Relaxed surfaces of Zr3GaC (Cmcm)

Miller indices refer to the conventional cell with roughly a = 3.4 Å, b = 11.6 Å, c = 9.1 Å. A slab's termination, or an adsorbate's site, needn't be the most stable one. Unless it was free, the lattice is the bulk crystal's, which may come from another functional.

A (130) slab (8 C, 8 Ga and 24 Zr atoms), relaxed in RPBE:
40
Lattice="7.7791 0 0 0 9.1034 0 0 0 23.9681" pbc="T T F"
Ga 2.066 6.828 7.577
Zr 7.632 4.944 7.902
Zr 4.976 6.828 7.882
Zr 7.632 8.711 7.902
C 5.482 0.008 8.131
C 5.482 4.543 8.131
Zr 3.267 0.423 8.511
Ga 1.011 2.276 8.465
Zr 3.267 4.128 8.511
Zr 5.915 2.276 8.634
Ga 0.002 6.828 10.001
Zr 5.516 4.986 10.443
Zr 2.909 6.828 10.366
Zr 5.516 8.669 10.443
C 3.239 0.016 10.745
C 3.239 4.536 10.745
Zr 0.988 0.439 10.936
Zr 0.988 4.112 10.936
Zr 3.72 2.276 11.112
Ga 6.549 2.276 11.358
Ga 5.39 6.828 12.61
Zr 0.44 6.828 12.856
Zr 3.173 4.991 13.032
Zr 3.173 8.664 13.032
C 0.922 4.567 13.223
C 0.922 9.088 13.223
Zr 6.423 0.435 13.526
Zr 6.423 4.117 13.526
Zr 1.251 2.276 13.602
Ga 4.158 2.276 13.967
Zr 6.024 6.828 15.334
Zr 0.893 4.975 15.457
Ga 3.149 6.828 15.503
Zr 0.893 8.68 15.457
C 6.458 4.56 15.837
C 6.458 9.095 15.837
Zr 4.307 0.392 16.066
Zr 6.964 2.276 16.086
Zr 4.307 4.159 16.066
Ga 2.094 2.276 16.391

A (130) slab with H added as an adsorbate (8 C, 8 Ga, 1 H and 24 Zr atoms), relaxed in RPBE with the first 20 atoms held:
41
Lattice="7.7791 0 0 0 9.1034 0 0 0 23.9681" pbc="T T F"
Ga 2.066 6.828 6.327
Zr 4.976 6.828 6.632
Zr 7.632 4.944 6.652
Zr 7.632 8.711 6.652
C 5.482 0.008 6.881
C 5.482 4.543 6.881
Ga 1.011 2.276 7.215
Zr 3.267 0.423 7.261
Zr 3.267 4.128 7.261
Zr 5.915 2.276 7.384
Ga 0.002 6.828 8.751
Zr 2.909 6.828 9.116
Zr 5.516 4.986 9.193
Zr 5.516 8.669 9.193
C 3.239 0.016 9.495
C 3.239 4.536 9.495
Zr 0.988 0.439 9.686
Zr 0.988 4.112 9.686
Zr 3.72 2.276 9.862
Ga 6.549 2.276 10.108
Ga 5.389 6.828 11.383
Zr 0.446 6.828 11.612
Zr 3.174 4.988 11.784
Zr 3.174 8.667 11.784
C 0.926 4.569 11.98
C 0.926 9.086 11.98
Zr 6.429 0.424 12.279
Zr 1.262 2.276 12.334
Zr 6.429 4.128 12.279
Ga 4.169 2.276 12.676
Zr 6.009 6.828 14.126
Zr 0.908 4.97 14.211
Zr 0.908 8.685 14.211
Ga 3.164 6.828 14.259
C 6.467 -0.001 14.576
C 6.467 4.552 14.576
Zr 4.322 0.478 14.843
Zr 6.98 2.276 14.847
Zr 4.322 4.074 14.843
Ga 2.061 2.276 15.086
H 5.106 2.276 15.784

A (130) slab with H added as an adsorbate (8 C, 8 Ga, 1 H and 24 Zr atoms), relaxed in RPBE with the first 20 atoms held:
41
Lattice="7.7791 0 0 0 9.1034 0 0 0 23.9681" pbc="T T F"
Ga 2.066 6.828 6.327
Zr 4.976 6.828 6.632
Zr 7.632 4.944 6.652
Zr 7.632 8.711 6.652
C 5.482 0.008 6.881
C 5.482 4.543 6.881
Ga 1.011 2.276 7.215
Zr 3.267 0.423 7.261
Zr 3.267 4.128 7.261
Zr 5.915 2.276 7.384
Ga 0.002 6.828 8.751
Zr 2.909 6.828 9.116
Zr 5.516 4.986 9.193
Zr 5.516 8.669 9.193
C 3.239 0.016 9.495
C 3.239 4.536 9.495
Zr 0.988 0.439 9.686
Zr 0.988 4.112 9.686
Zr 3.72 2.276 9.862
Ga 6.549 2.276 10.108
Ga 5.385 6.828 11.379
Zr 0.436 6.828 11.576
Zr 3.168 4.99 11.781
Zr 3.168 8.665 11.781
C 0.923 4.572 11.986
C 0.923 9.083 11.986
Zr 6.43 0.435 12.285
Zr 6.43 4.117 12.285
Zr 1.252 2.276 12.36
Ga 4.148 2.276 12.716
Zr 6.069 6.828 14.114
Zr 0.879 5.031 14.235
Ga 3.205 6.828 14.245
Zr 0.879 8.624 14.235
C 6.438 0.017 14.58
C 6.438 4.534 14.58
Zr 4.291 0.388 14.811
Zr 6.973 2.276 14.837
Zr 4.291 4.164 14.811
Ga 2.101 2.276 15.121
H 0.158 6.828 15.066
